Relaxed crystal structures

CsCdAuS2 (Cmme), relaxed in r2SCAN+rVV10:
{"group": "Cmme", "cell": {"a": 6.532, "b": 13.949, "c": 6.056}, "sites": [["Cs", "4g", 0, 0.25, 0.2713], ["Cd", "4a", 0.25, 0, 0], ["Au", "4d", 0, 0, 0.5], ["S", "8m", 0, 0.1103, 0.7869]]}

CsCdAuS2 (Cmme), relaxed in r2SCANh:
{"group": "Cmme", "cell": {"a": 6.672, "b": 14.123, "c": 6.105}, "sites": [["Cs", "4g", 0, 0.25, 0.2704], ["Cd", "4a", 0.25, 0, 0], ["Au", "4d", 0, 0, 0.5], ["S", "8m", 0, 0.1066, 0.7888]]}
